Relaxed point defects in Mg7Ru2Rb3F27N6H24 (R-3)

Each is one defect in a periodic cell, named by the atoms that it adds and removes. Nearby atoms may have rearranged, and its site needn't be the most stable one. Unless it was free, the lattice is the bulk crystal's, which may come from another functional.

Rb in place of one N atom (F27H24Mg7N5Rb4Ru2, charge -2), loosely relaxed in r2SCAN:
69
Lattice="-4.9953 2.8841 7.0682 -4.9953 -2.8841 -7.0682 0 -5.7681 7.0682" pbc="T T T"
F -7.542 -1.425 -3.379
F -2.528 -1.4 -3.388
Rb -4.943 -2.935 -3.29
F -3.511 -4.431 -1.691
H -6.384 -1.13 -1.191
F -6.783 -2.763 -1.096
F -4.099 -1.382 -1.067
H -6.275 -4.777 -1.043
H -2.687 -2.642 -0.889
H -4.641 -4.05 -0.455
H -4.571 -6.217 -0.144
H -5.312 -6.065 -0.114
Mg -5.007 -8.572 0.1
Ru -5.081 -2.806 0.269
H -8.546 -2.372 0.337
H -2.743 -0.145 0.425
H -7.528 -3.565 0.965
N -8.31 -2.933 1.164
H -4.262 -0.296 1.173
N -3.304 0.102 1.243
F -0.754 -1.434 1.283
F -5.721 -0.916 1.305
F -8.357 0.098 1.273
F -3.223 -2.701 1.421
F -5.848 -7.392 1.522
F -5.952 -4.317 1.519
Rb -3.343 -5.374 1.569
H -8.013 -2.311 1.944
H -2.852 -0.268 2.083
Mg -6.628 -5.882 2.479
Mg -1.601 -2.735 2.529
Mg -6.726 0.117 2.49
F -7.394 -1.578 3.214
F -9.93 -2.96 3.526
Rb -4.912 -2.778 3.547
F -7.384 -4.493 3.622
F -2.484 -1.268 3.568
F -4.952 -5.792 3.707
F -2.445 -4.251 3.732
F -5.091 0.106 3.742
Mg -8.24 -3.129 4.587
Mg -3.384 0.074 4.81
Mg -3.292 -5.74 4.887
H -7.131 -5.554 5.205
H -1.626 -3.278 5.208
H -6.299 0.409 5.235
F -9.051 -4.696 5.612
F -6.412 -2.76 5.65
F -4.212 -1.318 5.906
N -6.581 -5.897 5.994
F -1.662 -5.827 6.032
F -4.214 -4.389 5.969
H -6.6 -0.998 6.042
H -5.71 -5.361 6.074
N -1.799 -2.769 6.065
H -2.781 -2.53 6.074
N -6.682 0.024 6.099
F -4.196 1.416 6.07
H -7.125 -5.8 6.854
H -7.856 -4.095 6.908
H -6.171 0.418 6.893
H -7.18 -3.864 7.041
Ru -4.981 -2.824 7.153
H -3.355 -4.642 8.368
F -5.831 -1.312 8.401
F -5.858 -4.183 8.499
F -3.369 -2.915 8.525
H -4.143 -0.583 8.498
Rb -5.071 -2.912 10.649

Rb in place of one N atom (F27H24Mg7N5Rb4Ru2, charge +1, atomic moments summing to 1 μB), loosely relaxed in r2SCAN:
69
Lattice="-4.9953 2.8841 7.0682 -4.9953 -2.8841 -7.0682 0 -5.7681 7.0682" pbc="T T T"
Rb -4.902 -2.816 -3.538
F -7.385 -1.404 -3.365
F -4.351 -4.542 -1.694
H -5.99 -5.135 -1.354
H -6.157 -1.009 -1.413
H -2.498 -2.466 -1.176
F -6.498 -2.83 -1.054
F -3.948 -1.457 -1.095
H -4.702 -5.595 -0.193
H -6.765 -0.104 -0.189
H -3.837 -3.908 -0.116
Mg -0.191 -0.148 0.112
Ru -4.835 -2.842 0.216
H -5.039 -6.011 0.317
H -8.412 -2.329 0.365
H -2.835 -0.217 0.45
F -8.331 0.323 0.927
H -7.434 -3.504 1.086
N -8.224 -2.863 1.221
H -4.297 -0.311 1.234
F -5.922 -7.341 1.292
F -0.777 -1.496 1.304
F -5.86 -1.194 1.348
N -3.337 0.044 1.299
Rb -2.994 -5.583 1.528
F -5.849 -4.219 1.484
F -3.281 -2.667 1.557
H -7.973 -2.23 1.988
H -2.883 -0.377 2.117
Mg -6.555 -5.802 2.513
Mg -1.552 -2.793 2.561
Mg -6.484 0.086 2.616
F -9.852 -3.061 3.465
F -7.421 -1.421 3.477
F -4.846 -5.776 3.611
F -7.358 -4.407 3.698
F -2.382 -4.264 3.727
Rb -4.924 -2.838 3.737
F -2.372 -1.324 3.662
F -7.398 1.445 3.666
F -4.898 0.059 3.751
Mg -8.215 -2.907 4.564
Mg -3.233 -5.777 4.804
Mg -3.203 0.093 4.835
H -1.992 -3.452 5.103
H -6.97 -5.378 5.26
H -5.945 0.194 5.256
N -6.354 -5.818 5.948
N -1.84 -2.811 5.891
F -1.635 -5.781 5.957
H -5.48 -5.273 6.005
F -8.834 -4.543 5.977
F -4.085 -4.394 5.975
F -6.723 -2.8 5.955
H -2.662 -2.202 5.969
F -4.057 -1.319 5.977
H -6.714 -1.081 5.997
N -6.591 -0.059 6.01
F -4.101 1.446 6.06
H -1.752 -3.348 6.752
H -8.408 -4.859 6.907
H -6.182 0.204 6.91
Ru -4.934 -2.848 7.179
H -3.335 -4.701 8.444
F -5.79 -4.316 8.43
F -3.209 -2.913 8.408
F -5.743 -1.299 8.367
H -4.076 -0.502 8.535
Rb -4.876 -2.891 10.695

Mg in place of one F atom (F26H24Mg8N6Rb3Ru2, charge +1), loosely relaxed in r2SCAN:
69
Lattice="-4.9953 2.8841 7.0682 -4.9953 -2.8841 -7.0682 0 -5.7681 7.0682" pbc="T T T"
Rb -4.959 -2.901 -3.49
F -7.45 -1.414 -3.456
F -4.177 -4.483 -1.268
F -4.086 -1.397 -1.28
H -5.768 -5.173 -1.184
F -6.736 -2.78 -1.234
H -2.663 -2.489 -1.212
Mg -0.041 0.013 0.044
Ru -5.045 -2.736 0.099
Mg -7.164 -1.396 0.112
H -3.788 -6.076 0.327
H -2.784 -0.212 0.339
H -4.297 -0.756 0.928
H -3.294 -4.645 1.045
F -8.193 -0.114 1.143
N -3.438 -0.136 1.125
F -5.799 -7.249 1.185
N -3.343 -5.668 1.155
F -5.977 -4.337 1.241
H -7.486 -3.627 1.189
F -0.735 -1.497 1.162
N -8.43 -3.19 1.297
F -3.26 -2.879 1.299
H -3.895 -5.873 1.997
H -8.403 -2.464 2.025
H -2.984 -0.474 1.978
Mg -6.62 -5.861 2.34
Mg -1.629 -2.859 2.42
Mg -6.646 0.097 2.542
F -7.504 -1.468 3.426
F -4.929 -5.771 3.458
F -7.48 -4.322 3.513
F -9.969 -2.913 3.535
Rb -4.953 -2.87 3.527
F -2.47 -1.377 3.499
F -2.488 -7.166 3.554
F -2.421 -4.272 3.636
F -5.03 0.053 3.666
Mg -3.317 -0.013 4.631
Mg -3.25 -5.748 4.696
H -6.715 -4.879 4.716
Mg -8.341 -2.884 4.67
H -1.781 -3.404 5.09
H -6.523 -6.396 5.213
H -6.131 0.169 5.185
N -6.529 -5.438 5.579
F -6.694 -2.803 5.815
F -1.608 -5.826 5.925
F -4.1 -4.379 5.864
N -1.638 -2.855 5.947
F -4.071 -1.366 5.89
H -5.616 -5.164 5.972
F -9.048 -4.409 5.959
N -6.726 -0.021 5.995
H -2.458 -2.253 6.078
H -6.805 -1.041 6.104
F -3.879 1.447 6.1
H -7.334 -5.159 6.164
H -1.558 -3.488 6.748
H -6.317 0.399 6.839
Ru -4.988 -2.893 7.083
H -3.858 0.009 7.482
H -3.712 -4.923 8.295
F -5.908 -4.369 8.313
H -7.393 -3.168 8.32
F -3.306 -3.031 8.355
F -5.847 -1.442 8.358
H -4.101 -1.021 8.678
Rb -4.973 -2.885 10.668

Mg in place of one F atom (F26H24Mg8N6Rb3Ru2, charge +3), loosely relaxed in r2SCAN:
69
Lattice="-4.9953 2.8841 7.0682 -4.9953 -2.8841 -7.0682 0 -5.7681 7.0682" pbc="T T T"
Rb -4.985 -2.857 -3.531
F -7.468 -1.446 -3.535
F -2.491 -1.443 -3.479
F -5.041 -5.738 -3.323
H -2.512 -2.518 -1.271
F -6.643 -2.948 -1.179
F -4.082 -1.487 -1.218
H -6.54 -1.011 -1.208
F -4.191 -4.408 -1.135
F -4.709 -6.941 -0.538
Mg -5.633 -5.297 -0.252
Ru -4.945 -2.808 0.098
H -8.36 -2.293 0.297
H -2.818 -0.264 0.357
H -3.428 -6.283 0.512
H -3.061 -4.712 1.077
H -7.465 -3.452 1.061
H -4.32 -0.38 1.1
F -3.197 -2.882 1.218
N -8.276 -2.844 1.157
F -0.767 -1.407 1.19
N -3.362 -0.022 1.191
F -8.346 0.086 1.164
N -3.097 -5.715 1.296
F -5.827 -1.329 1.268
F -5.793 -4.405 1.395
H -8.13 -2.221 1.96
H -2.944 -0.448 2.027
H -3.689 -5.854 2.121
Mg -1.589 -2.8 2.319
Mg -6.674 0.066 2.435
Mg -6.769 -5.643 2.725
F -4.985 -5.837 3.466
F -2.573 -4.37 3.453
F -7.526 -1.411 3.476
F -2.466 -1.391 3.462
Rb -5.001 -2.808 3.583
F -5.025 0.027 3.632
F -7.601 -4.311 3.781
H -2.487 -3.57 4.557
Mg -3.353 -5.864 4.694
Mg -8.225 -2.724 4.67
Mg -3.307 0.034 4.658
H -1.182 -2.815 4.871
H -6.003 0.094 5.09
H -7.122 -5.32 5.27
N -2.042 -3.096 5.42
H -2.738 -2.368 5.71
F -4.214 -4.472 5.84
F -3.996 -1.421 5.866
N -6.58 -0.049 5.933
F -4.034 1.458 5.865
N -6.627 -5.774 6.041
F -1.671 -5.73 5.992
H -1.961 -3.957 5.997
F -6.727 -2.84 5.968
H -5.698 -5.336 6.124
H -6.651 -1.058 6.113
H -6.145 0.394 6.746
H -7.157 -5.648 6.913
Mg -4.915 2.676 7.024
Ru -4.892 -2.898 7.095
F -2.897 -2.972 8.159
H -4.136 -0.528 8.333
H -3.394 -4.771 8.355
F -5.81 -4.308 8.366
F -5.637 -1.337 8.365
H -7.144 -3.18 8.56
Rb -5.028 -2.897 10.645

Mg in place of one F atom (F26H24Mg8N6Rb3Ru2, charge -1), loosely relaxed in r2SCAN:
69
Lattice="-4.9953 2.8841 7.0682 -4.9953 -2.8841 -7.0682 0 -5.7681 7.0682" pbc="T T T"
Rb -4.975 -2.915 -3.585
H -5.821 -5.008 -1.375
F -4.047 -1.488 -1.35
F -4.219 -4.316 -1.296
F -6.666 -2.814 -1.255
H -2.536 -2.459 -1.301
H -6.614 -1.08 -1.24
Ru -4.956 -2.846 -0.004
H -3.762 -6.226 0.328
H -8.506 -2.317 0.293
H -3.338 -0.758 0.277
H -7.416 -3.428 0.941
H -3.223 -4.788 1.023
N -3.262 -5.81 1.123
N -8.307 -2.947 1.08
F -0.745 -1.546 1.131
N -3.553 -0.283 1.148
H -4.547 -0.082 1.119
F -3.196 -3.042 1.211
F -8.333 0.008 1.167
F -5.747 -4.215 1.332
F -5.97 -1.471 1.266
H -8.239 -2.401 1.944
H -3.378 -0.943 1.895
H -3.755 -6.051 1.985
Mg -1.534 -2.92 2.344
Mg -6.719 -0.036 2.393
Mg -6.301 -5.404 2.717
F -4.688 -5.831 3.499
F -9.897 -2.931 3.5
F -7.54 -1.474 3.483
F -2.421 -1.473 3.498
F -2.444 1.337 3.514
F -7.431 1.404 3.513
F -2.359 -4.306 3.567
Rb -4.86 -2.759 3.555
F -5.021 0.01 3.576
F -7.116 -4.195 3.972
Mg -3.154 -5.8 4.678
Mg -8.344 -2.866 4.722
Mg -3.305 0.002 4.661
H -1.687 -3.412 5.041
H -6.023 0.143 5.104
H -7.139 -5.329 5.281
F -4.286 -4.527 5.614
F -1.606 -5.857 5.833
F -4.089 -1.404 5.752
F -9.15 -4.33 5.866
N -1.576 -2.802 5.855
N -6.616 -0.01 5.923
F -4.094 1.437 5.893
N -6.652 -5.841 6.023
F -6.947 -2.608 5.997
H -2.472 -2.336 6.033
H -5.704 -5.444 6.077
H -6.742 -1.033 6.063
H -1.315 -3.389 6.732
H -6.185 0.421 6.749
H -7.167 -5.707 6.9
Ru -4.95 -2.999 6.909
Mg -0.039 -5.74 7.07
H -3.49 -3.225 7.355
H -7.305 -3.31 8.207
H -4.064 -0.761 8.229
F -5.898 -4.431 8.266
F -5.691 -1.472 8.293
Mg -2.569 -4.356 8.466
F -3.007 -2.515 9.125
Rb -5.015 -2.928 10.633

Mg in place of one F atom (F26H24Mg8N6Rb3Ru2, charge +2, atomic moments summing to 0.8 μB), loosely relaxed in r2SCAN:
69
Lattice="-4.9953 2.8841 7.0682 -4.9953 -2.8841 -7.0682 0 -5.7681 7.0682" pbc="T T T"
Rb -4.971 -2.887 -3.526
F -7.431 -1.416 -3.409
F -4.213 -4.385 -1.318
H -5.814 -5.179 -1.241
F -6.711 -2.851 -1.194
H -2.623 -2.483 -1.234
F -4.109 -1.44 -1.213
Mg -7.166 -1.377 -0.014
Mg -0.051 0.006 0.038
Ru -5.031 -2.799 0.124
H -2.673 -0.13 0.338
H -3.78 -6.135 0.355
H -4.173 -0.623 0.857
H -3.256 -4.698 1.048
F -8.109 -0.176 1.138
N -3.34 -0.067 1.118
F -5.794 -7.246 1.187
N -3.325 -5.714 1.172
H -7.528 -3.654 1.18
F -0.736 -1.501 1.16
F -5.927 -4.333 1.257
N -8.44 -3.171 1.283
F -3.323 -2.873 1.293
H -3.868 -5.896 2.025
H -8.384 -2.443 2.009
H -2.925 -0.469 1.967
Mg -6.611 -5.858 2.357
Mg -1.63 -2.868 2.435
Mg -6.694 0.16 2.611
F -7.465 -1.473 3.389
F -4.942 -5.773 3.485
F -7.467 -4.295 3.509
F -9.97 -2.905 3.538
F -2.482 -1.38 3.477
F -2.525 -7.139 3.599
F -2.446 -4.266 3.647
Rb -4.944 -2.887 3.604
F -5.028 0.031 3.635
Mg -3.329 -0.044 4.626
Mg -3.28 -5.742 4.726
H -6.728 -4.825 4.718
Mg -8.353 -2.846 4.668
H -6.667 -6.358 5.068
H -1.825 -3.442 5.099
H -6.082 0.154 5.197
N -6.597 -5.447 5.56
F -6.731 -2.8 5.846
F -1.627 -5.823 5.94
F -4.145 -4.42 5.904
N -1.662 -2.876 5.943
F -4.093 -1.368 5.911
H -5.674 -5.219 5.969
F -9.048 -4.401 5.982
N -6.695 -0.023 5.996
H -7.427 -5.127 6.099
H -2.489 -2.29 6.097
H -6.78 -1.042 6.113
F -3.879 1.437 6.071
H -1.53 -3.493 6.751
H -6.293 0.402 6.844
Ru -5.006 -2.911 7.104
H -3.855 0.025 7.463
H -3.59 -4.85 8.323
F -5.895 -4.461 8.303
H -7.375 -3.216 8.327
F -3.299 -3.031 8.37
F -5.867 -1.443 8.371
H -4.143 -0.973 8.67
Rb -4.983 -2.874 10.673

Mg in place of one N atom (F27H24Mg8N5Rb3Ru2, charge +1), loosely relaxed in r2SCAN:
69
Lattice="-4.9953 2.8841 7.0682 -4.9953 -2.8841 -7.0682 0 -5.7681 7.0682" pbc="T T T"
Rb -4.981 -2.843 -3.575
F -6.693 -2.854 -1.258
H -2.565 -2.384 -1.333
H -6.481 -1.03 -1.328
H -5.969 -5.049 -1.241
F -4.048 -1.485 -1.235
F -4.054 -4.455 -1.086
Ru -5.027 -2.865 0.004
H -8.498 -2.329 0.276
H -2.759 -0.18 0.308
Mg -2.791 -4.774 0.363
H -7.386 -3.355 1.041
H -4.277 -0.411 1.012
F -5.78 -7.171 1.141
F -3.207 -2.99 1.141
N -8.321 -2.929 1.093
F -0.833 -1.496 1.114
N -3.344 0 1.133
F -5.938 -4.332 1.232
F -5.823 -1.375 1.203
F -8.332 -0.142 1.153
H -3.965 -5.466 1.829
H -8.388 -2.364 1.942
H -2.916 -0.399 1.974
H -3.476 -5.003 2.207
Mg -6.62 -5.823 2.42
Mg -1.624 -2.76 2.441
Mg -6.726 -0.005 2.382
F -2.514 -7.18 3.49
Rb -5.014 -2.877 3.536
F -7.549 -1.487 3.519
F -2.527 -1.369 3.469
F -2.509 1.428 3.514
F -7.487 -4.382 3.564
F -2.439 -4.219 3.614
F -5.056 0.016 3.559
F -5.064 -5.781 3.675
Mg -8.384 -2.98 4.579
Mg -3.31 -5.771 4.667
Mg -3.361 0.049 4.653
H -6.046 0.575 5.035
H -7.11 -5.393 5.107
H -1.781 -3.46 5.129
H -6.502 -0.845 5.658
F -9.206 -4.34 5.787
F -4.132 -1.412 5.838
N -6.586 0.164 5.802
N -6.646 -5.803 5.924
F -1.68 -5.781 5.897
F -4.137 -4.39 5.872
F -6.771 -2.696 5.892
F -4.139 1.441 5.889
N -1.702 -2.865 5.96
H -5.749 -5.328 6.07
H -2.596 -2.381 6.104
H -6.18 0.481 6.698
H -7.241 -5.733 6.758
H -1.461 -3.438 6.781
Mg -9.982 -5.751 7.039
Ru -4.976 -2.925 7.064
H -8.29 -3.792 7.411
H -7.679 -3.829 7.855
H -4.01 -0.802 8.174
H -3.432 -4.752 8.319
F -5.835 -4.386 8.294
F -3.3 -2.971 8.308
F -6.067 -1.468 8.251
Rb -5.012 -2.904 10.571
F -4.994 0.032 10.558

Mg in place of one N atom (F27H24Mg8N5Rb3Ru2, charge -1), loosely relaxed in r2SCAN:
69
Lattice="-4.9953 2.8841 7.0682 -4.9953 -2.8841 -7.0682 0 -5.7681 7.0682" pbc="T T T"
Rb -5.017 -2.844 -3.5
F -6.746 -2.774 -1.259
H -2.514 -2.423 -1.313
H -5.93 -5.144 -1.231
F -4.173 -4.469 -1.17
F -3.968 -1.496 -1.188
H -6.702 -0.844 -0.831
Ru -5.038 -2.866 -0.017
H -8.576 -2.444 0.1
H -2.681 -0.2 0.296
Mg -3.38 -5.477 0.372
N -8.481 -2.875 1.021
H -4.228 -0.394 0.959
F -5.928 -7.287 1.087
F -6.269 -4.157 1.076
H -7.605 -3.421 1.071
F -3.223 -3.088 1.098
F -0.883 -1.454 1.08
N -3.291 -0.005 1.099
F -5.812 -1.375 1.208
F -8.431 -0.371 1.436
H -4.463 -5.293 1.711
H -8.476 -2.09 1.678
H -2.88 -0.408 1.944
H -2.484 -5.524 2.114
Mg -6.386 -5.77 2.315
Mg -1.652 -2.823 2.321
Mg -6.728 -0.009 2.37
F -2.522 -1.38 3.431
F -7.461 -7.185 3.461
F -7.424 -4.37 3.505
Rb -4.961 -2.927 3.482
F -2.417 -4.207 3.649
F -7.431 -1.49 3.588
F -5.017 0.011 3.556
F -7.473 1.365 3.608
F -5.06 -5.839 3.844
Mg -8.367 -2.952 4.476
Mg -3.329 0.092 4.607
Mg -3.267 -5.793 4.679
H -7.05 -5.547 5.019
H -6.011 0.26 5.037
H -1.852 -3.425 5.058
F -9.386 -4.231 5.563
F -4.135 -1.391 5.779
F -4.1 1.53 5.835
F -1.644 -5.783 5.872
F -4.128 -4.4 5.868
N -1.753 -2.863 5.914
N -6.567 0.07 5.876
N -6.698 -5.625 5.974
H -5.732 -5.285 5.971
F -6.863 -2.717 5.97
H -2.595 -2.293 6.048
H -6.609 -0.944 5.991
H -7.31 -5.031 6.653
H -1.626 -3.489 6.719
H -6.153 0.522 6.704
Mg -9.836 -5.632 7.055
Ru -4.987 -2.901 7.061
H -8.132 -4.33 7.431
F -3.277 -2.992 8.246
F -5.793 -1.339 8.24
H -4.301 -0.586 8.246
H -3.357 -4.753 8.282
F -5.683 -4.46 8.307
H -7.055 -3.134 8.805
Rb -4.966 -2.909 10.513
F -4.996 0.105 10.469

Mg in place of one N atom (F27H24Mg8N5Rb3Ru2, charge -3), loosely relaxed in r2SCAN:
69
Lattice="-4.9953 2.8841 7.0682 -4.9953 -2.8841 -7.0682 0 -5.7681 7.0682" pbc="T T T"
Rb -4.989 -2.962 -3.542
F -2.546 -1.438 -3.513
F -4.334 -4.876 -1.565
F -6.614 -2.932 -1.359
H -5.832 -5.342 -1.232
F -4.026 -1.367 -1.217
H -6.332 -1.08 -0.964
H -2.713 -3.024 -0.891
Ru -4.815 -2.921 -0.015
Mg -3.349 -5.267 0.108
H -8.201 -2.21 0.246
H -2.91 -0.212 0.293
H -4.033 -6.769 0.568
H -7.117 -3.356 0.858
N -7.974 -2.822 1.035
F -0.818 -1.415 1.053
H -4.388 -0.357 1.09
N -3.439 0.051 1.128
F -6.106 -7.426 1.247
H -2.155 -4.608 1.214
F -5.827 -4.494 1.15
F -8.345 -0.204 1.221
F -3.321 -2.498 1.395
F -5.828 -1.164 1.39
H -7.832 -2.236 1.858
H -2.958 -0.359 1.936
H -3.472 -4.894 2.145
H -4.154 -5.231 2.2
Mg -1.612 -2.941 2.16
Mg -6.589 -5.892 2.363
Mg -6.782 0.108 2.383
F -7.387 -4.387 3.342
F -2.471 -1.307 3.445
Rb -5.002 -2.836 3.496
F -7.533 -1.489 3.473
F -5.1 0.092 3.646
F -5.151 -5.958 3.711
F -2.412 -4.22 3.764
Mg -8.398 -3.15 4.35
Mg -3.33 -5.789 4.659
Mg -3.323 0.062 4.659
H -1.924 -3.533 5.144
H -6.407 0.214 5.053
H -7.262 -5.814 5.181
F -9.17 -4.655 5.384
F -4.324 -4.465 5.724
F -7.009 -2.965 5.743
F -3.985 -1.418 5.722
F -1.667 -5.776 5.876
H -5.833 -5.269 5.885
F -4.093 1.406 5.928
N -6.657 -5.876 6
N -1.735 -2.944 5.971
N -6.648 -0.049 6.01
H -2.496 -2.263 6.054
H -6.192 -0.954 6.237
H -6.274 0.654 6.671
H -7.18 -5.605 6.837
H -1.684 -3.51 6.821
Mg -9.903 -5.6 7.041
Ru -4.996 -2.851 6.957
F -5.991 -4.328 8.229
F -5.174 -1.144 8.169
H -3.802 -0.562 8.231
H -3.451 -4.692 8.261
F -3.189 -2.981 8.325
Rb -5.113 -2.922 10.352
F -5.022 -0.054 10.368
F -2.59 -4.267 10.642

Mg in place of one N atom (F27H24Mg8N5Rb3Ru2, charge -2, atomic moments summing to 1 μB), loosely relaxed in r2SCAN:
69
Lattice="-4.9953 2.8841 7.0682 -4.9953 -2.8841 -7.0682 0 -5.7681 7.0682" pbc="T T T"
Rb -5.003 -2.859 -3.519
F -7.401 -1.455 -3.536
H -2.495 -2.447 -1.311
H -6.034 -5.131 -1.164
F -4.38 -4.454 -1.189
F -6.745 -2.756 -1.233
F -3.945 -1.527 -1.213
H -6.68 -0.778 -0.828
Ru -5.055 -2.839 -0.007
H -8.558 -2.521 0.078
Mg -3.391 -5.403 0.34
H -2.685 -0.154 0.274
N -8.501 -2.921 1.016
H -4.224 -0.257 0.986
F -5.841 -7.34 1.118
H -7.619 -3.455 1.115
F -3.242 -3.113 1.085
F -0.89 -1.463 1.079
N -3.259 0.065 1.098
F -6.227 -4.068 1.163
F -5.75 -1.363 1.263
F -8.402 -0.388 1.379
H -8.523 -2.116 1.647
H -4.448 -5.309 1.708
H -2.845 -0.379 1.919
H -2.452 -5.593 2.067
Mg -6.324 -5.775 2.333
Mg -1.678 -2.832 2.307
Mg -6.721 -0.025 2.361
F -0.03 -2.777 3.37
F -2.523 -1.392 3.415
F -7.484 -1.485 3.529
F -7.407 -4.359 3.559
F -2.406 -4.231 3.633
Rb -4.979 -2.925 3.56
F -5.011 0.018 3.563
F -7.469 1.353 3.587
F -5.038 -5.864 3.85
Mg -8.431 -2.955 4.452
Mg -3.313 0.092 4.613
Mg -3.244 -5.815 4.67
H -7.003 -5.467 5.024
H -5.987 0.254 5.041
H -1.881 -3.463 5.116
F -9.462 -4.267 5.496
F -4.109 -1.323 5.718
F -4.048 -4.47 5.844
F -4.094 1.539 5.823
F -1.627 -5.823 5.861
F -7.159 -2.62 5.869
N -6.545 0.05 5.874
N -6.69 -5.555 5.993
H -5.738 -5.176 6.049
N -1.817 -2.904 5.975
H -6.574 -0.97 5.984
H -2.705 -2.406 6.13
H -7.345 -4.975 6.653
H -6.135 0.5 6.706
H -1.654 -3.528 6.773
Mg -9.804 -5.625 7.014
Ru -4.968 -2.904 7.023
H -8.214 -4.297 7.381
F -5.839 -1.299 8.233
H -4.321 -0.644 8.213
H -3.252 -4.671 8.298
F -5.704 -4.529 8.316
F -3.003 -3.033 8.449
H -7.019 -3.149 8.696
Rb -4.927 -2.936 10.417

Mg in place of one N atom (F27H24Mg8N5Rb3Ru2, charge -4, atomic moments summing to 1 μB), loosely relaxed in r2SCAN:
69
Lattice="-4.9953 2.8841 7.0682 -4.9953 -2.8841 -7.0682 0 -5.7681 7.0682" pbc="T T T"
Rb -4.984 -2.949 -3.449
F -4.382 -4.982 -1.759
F -6.649 -2.734 -1.256
H -5.73 -5.462 -1.123
F -4.161 -1.097 -1.089
H -6.597 -0.96 -1.015
H -4.081 -3.364 -0.899
Mg -3.134 -4.889 -0.192
Mg -4.883 -8.42 0
Ru -4.927 -2.615 0.094
H -4.155 -6.436 0.171
H -8.338 -2.245 0.237
H -2.792 -0.121 0.388
H -7.252 -3.369 0.902
N -8.116 -2.839 1.045
F -0.822 -1.421 1.119
H -4.295 -0.205 1.114
N -3.344 0.162 1.203
F -5.692 -4.293 1.251
F -8.377 -0.09 1.282
F -5.924 -7.431 1.404
H -2.547 -4.57 1.444
F -3.365 -2.318 1.427
F -5.939 -1.246 1.462
H -7.989 -2.23 1.856
H -3.476 -6.651 1.971
H -2.911 -0.268 2.029
H -3.018 -6.074 2.123
Mg -1.658 -2.998 2.078
Mg -6.389 -5.816 2.365
Mg -6.792 0.073 2.467
F -7.292 -4.368 3.284
F -7.58 -1.518 3.43
F -2.455 -1.229 3.538
F -7.464 -7.087 3.617
F -4.933 -5.79 3.649
Rb -4.946 -2.812 3.577
F -4.991 0.082 3.565
F -2.374 -4.262 3.752
F -7.409 1.282 3.88
Mg -8.398 -3.223 4.253
Mg -3.212 -5.766 4.728
Mg -3.329 0.165 4.676
H -1.905 -3.498 5.164
H -6.997 0.023 5.184
H -5.89 -5.419 5.33
F -9.078 -4.786 5.264
H -7.562 -5.423 5.586
F -7.018 -3.068 5.592
F -4.154 -4.386 5.691
H -2.346 -2.043 5.823
F -3.922 -1.326 5.758
N -6.643 -5.708 5.957
F -1.617 -5.681 5.97
N -1.735 -2.857 5.954
H -5.849 -0.855 5.959
F -4.093 1.443 5.975
N -6.738 -0.374 6.079
H -6.525 0.431 6.667
H -2.008 -3.28 6.841
H -6.487 -5.243 6.869
Ru -4.936 -2.889 6.949
F -5.995 -4.439 8.239
F -5.328 -1.247 8.164
H -3.943 -0.581 8.24
H -3.332 -4.575 8.324
F -2.966 -2.939 8.345
Rb -5.093 -2.979 10.244
F -5.023 -0.143 10.26

Mg in place of one Rb atom (F27H24Mg8N6Rb2Ru2, charge +1), loosely relaxed in r2SCAN:
69
Lattice="-4.9953 2.8841 7.0682 -4.9953 -2.8841 -7.0682 0 -5.7681 7.0682" pbc="T T T"
F -4.991 -5.688 -3.531
F -2.713 -1.612 -3.519
Mg -4.134 -2.881 -2.981
F -4.221 -4.198 -1.489
F -4.144 -1.59 -1.458
F -6.574 -2.817 -1.411
H -5.953 -5.089 -1.317
H -6.545 -1.015 -1.299
H -2.452 -2.442 -1.056
Ru -5.02 -2.894 0.007
Mg -0.011 -0.004 0.026
H -8.467 -2.349 0.245
H -3.805 -6.157 0.302
H -2.738 -0.168 0.299
H -3.313 -4.706 1.046
H -4.224 -0.499 1.031
F -5.875 -7.209 1.101
N -3.364 -5.732 1.127
H -7.457 -3.443 1.068
N -8.334 -2.907 1.1
N -3.326 -0.013 1.128
F -5.91 -4.342 1.243
F -3.286 -2.943 1.226
F -0.789 -1.457 1.159
F -8.352 0.03 1.204
F -5.836 -1.407 1.253
H -8.321 -2.275 1.902
H -3.922 -5.967 1.957
H -2.845 -0.379 1.96
Mg -6.677 0.01 2.306
Mg -6.644 -5.87 2.372
Mg -1.623 -2.802 2.394
F -4.934 -5.931 3.47
Rb -5.003 -2.888 3.532
F -2.514 -1.373 3.45
F -7.763 -1.301 3.501
F -7.479 -4.38 3.571
F -2.456 -4.3 3.575
F -5.12 0.024 3.589
Mg -3.316 0.045 4.622
Mg -3.301 -5.715 4.657
Mg -8.381 -2.999 4.664
H -7.103 -5.38 5.055
H -1.821 -3.46 5.08
H -6.024 0.174 5.143
F -4.22 -4.444 5.829
F -6.779 -2.783 5.808
F -4.071 -1.401 5.821
F -1.718 -5.855 5.877
N -6.668 -5.771 5.899
F -9.208 -4.288 5.917
N -1.721 -2.864 5.91
F -4.098 1.449 5.912
H -5.76 -5.308 6.034
H -2.596 -2.336 6.039
N -6.538 -0.02 6.014
H -6.647 -1.039 6.113
H -7.277 -5.609 6.708
H -1.513 -3.437 6.741
H -6.03 0.369 6.821
Ru -5.015 -2.875 7.056
H -3.471 -4.768 8.297
F -5.942 -4.303 8.311
H -7.414 -3.239 8.283
F -3.316 -2.959 8.295
F -5.789 -1.374 8.331
H -4.139 -0.661 8.265
F -2.522 -4.326 10.57
Rb -5.006 -2.888 10.609
